Relaxed structures from a DFT study of these cases:
- Pt in place of one Al atom in the top plane of the Al-terminated γ-TiAl(110) surface; indices of the four-atom cell
- Pt in place of one Al atom 2.7 Å below the Al-terminated γ-TiAl(110) surface; indices of the four-atom cell
- Pt in place of one Al atom 5.5 Å below the Al-terminated γ-TiAl(110) surface; indices of the four-atom cell

They can include metastable forms, forms that only their symmetry keeps from distorting, and reference structures, such as a clean host or a free molecule. Many lattices were held, and may come from another functional. Learned potentials proposed many of the starting structures, and made any amorphous part.

A slab (29 Al, 1 Pt and 24 Ti atoms), relaxed in rev-vdW-DF2 with the first 18 atoms held:
54
Lattice="8.5959 0 0 -2.7507 7.9604 0 0 0 24.7" pbc="T T F"
Al 4.298 0 5.5
Al -0.459 1.327 5.5
Al 3.381 2.654 5.5
Al -1.375 3.98 5.5
Al 2.464 5.307 5.5
Al -2.292 6.634 5.5
Ti 1.92 0.663 6.904
Ti 5.759 1.99 6.904
Ti 1.003 3.317 6.904
Ti 4.842 4.644 6.904
Ti 0.086 5.97 6.904
Ti 3.925 7.297 6.904
Al 4.298 0 8.307
Al -0.459 1.327 8.307
Al 3.381 2.654 8.307
Al -1.375 3.98 8.307
Al 2.464 5.307 8.307
Al -2.292 6.634 8.307
Ti 1.92 0.664 9.73
Ti 5.76 1.989 9.73
Ti 1.004 3.316 9.73
Ti 4.844 4.643 9.731
Ti 0.085 5.97 9.731
Ti 3.924 7.297 9.73
Al -0.458 1.326 11.115
Al 3.38 2.654 11.12
Al -1.374 3.981 11.115
Al 2.464 5.307 11.115
Al 6.303 6.632 11.115
Al 1.549 7.96 11.12
Ti 1.905 0.656 12.498
Ti 5.774 1.996 12.498
Ti 0.997 3.314 12.514
Ti 4.842 4.642 12.509
Ti 0.087 5.971 12.509
Ti 3.933 7.298 12.514
Al 4.295 0.007 13.899
Al -0.459 1.327 13.936
Al 3.385 2.646 13.9
Al 7.214 3.973 13.93
Al 2.465 5.306 13.888
Al -2.284 6.64 13.93
Ti 1.961 0.684 15.348
Ti 5.719 1.969 15.348
Ti 4.871 4.664 15.34
Ti 0.059 5.948 15.341
Ti 0.985 3.322 15.356
Ti 3.944 7.29 15.356
Pt 2.465 5.306 16.43
Al -0.458 1.326 16.653
Al 3.356 2.754 16.667
Al 7.22 3.97 16.666
Al -2.291 6.643 16.666
Al 1.574 7.859 16.668

A slab (29 Al, 1 Pt and 24 Ti atoms), relaxed in rev-vdW-DF2 with the first 18 atoms held:
54
Lattice="8.5959 0 0 -2.7507 7.9604 0 0 0 24.7" pbc="T T F"
Al 4.298 0 5.5
Al -0.459 1.327 5.5
Al 3.381 2.654 5.5
Al -1.375 3.98 5.5
Al 2.464 5.307 5.5
Al -2.292 6.634 5.5
Ti 1.92 0.663 6.904
Ti 5.759 1.99 6.904
Ti 1.003 3.317 6.904
Ti 4.842 4.644 6.904
Ti 0.086 5.97 6.904
Ti 3.925 7.297 6.904
Al 4.298 0 8.307
Al -0.459 1.327 8.307
Al 3.381 2.654 8.307
Al -1.375 3.98 8.307
Al 2.464 5.307 8.307
Al -2.292 6.634 8.307
Ti 1.928 0.668 9.738
Ti 5.742 1.986 9.731
Ti 1.02 3.321 9.732
Ti 4.834 4.638 9.739
Ti 0.087 5.969 9.726
Ti 3.925 7.298 9.726
Al 8.131 1.323 11.11
Al -1.369 3.984 11.11
Al 2.462 5.308 11.108
Al -2.292 6.634 11.117
Al 1.549 7.959 11.108
Al 3.381 2.654 11.169
Ti 1.901 0.662 12.504
Ti 5.788 2.003 12.495
Ti 0.974 3.305 12.496
Ti 4.861 4.646 12.504
Ti 0.115 5.985 12.505
Ti 3.897 7.283 12.505
Al 4.274 0.077 13.915
Al 8.134 1.32 13.921
Pt 3.382 2.654 13.856
Al -1.372 3.988 13.921
Al 2.489 5.23 13.915
Al -2.293 6.635 13.922
Ti 1.894 0.661 15.34
Ti 5.779 2.01 15.337
Ti 0.982 3.299 15.337
Ti 4.868 4.647 15.341
Ti 0.116 5.984 15.335
Ti 3.895 7.284 15.336
Al 3.38 2.654 16.576
Al 4.294 0.017 16.661
Al 8.124 1.318 16.661
Al -1.362 3.991 16.661
Al 2.468 5.29 16.661
Al -2.292 6.635 16.652

A slab (29 Al, 1 Pt and 24 Ti atoms), relaxed in rev-vdW-DF2 with the first 18 atoms held:
54
Lattice="8.5959 0 0 -2.7507 7.9604 0 0 0 24.7" pbc="T T F"
Al 4.298 0 5.5
Al -0.459 1.327 5.5
Al 3.381 2.654 5.5
Al -1.375 3.98 5.5
Al 2.464 5.307 5.5
Al -2.292 6.634 5.5
Ti 1.92 0.663 6.904
Ti 5.759 1.99 6.904
Ti 1.003 3.317 6.904
Ti 4.842 4.644 6.904
Ti 0.086 5.97 6.904
Ti 3.925 7.297 6.904
Al 4.298 0 8.307
Al -0.459 1.327 8.307
Al 3.381 2.654 8.307
Al -1.375 3.98 8.307
Al 2.464 5.307 8.307
Al -2.292 6.634 8.307
Ti 1.906 0.665 9.724
Ti 5.781 2.002 9.722
Ti 0.98 3.306 9.722
Ti 4.855 4.644 9.724
Ti 0.115 5.984 9.732
Ti 3.896 7.285 9.733
Al 4.274 0.077 11.111
Al 8.135 1.32 11.105
Pt 3.38 2.655 11.098
Al -1.376 3.992 11.104
Al 2.485 5.234 11.111
Al -2.294 6.636 11.104
Ti 1.899 0.661 12.483
Ti 5.789 2.005 12.488
Ti 0.969 3.309 12.488
Ti 4.859 4.653 12.483
Ti 0.111 5.986 12.487
Ti 3.897 7.288 12.487
Al 3.378 2.658 13.828
Al 4.298 0.002 13.916
Al 8.131 1.327 13.913
Al -1.373 3.989 13.913
Al 2.46 5.314 13.916
Al -2.294 6.638 13.906
Ti 1.924 0.675 15.316
Ti 5.739 1.992 15.325
Ti 1.018 3.327 15.325
Ti 4.833 4.642 15.316
Ti 0.08 5.973 15.339
Ti 3.927 7.306 15.339
Al 4.293 0.005 16.644
Al -0.461 1.337 16.64
Al 3.379 2.659 16.628
Al 7.218 3.981 16.64
Al 2.464 5.313 16.644
Al -2.295 6.639 16.641
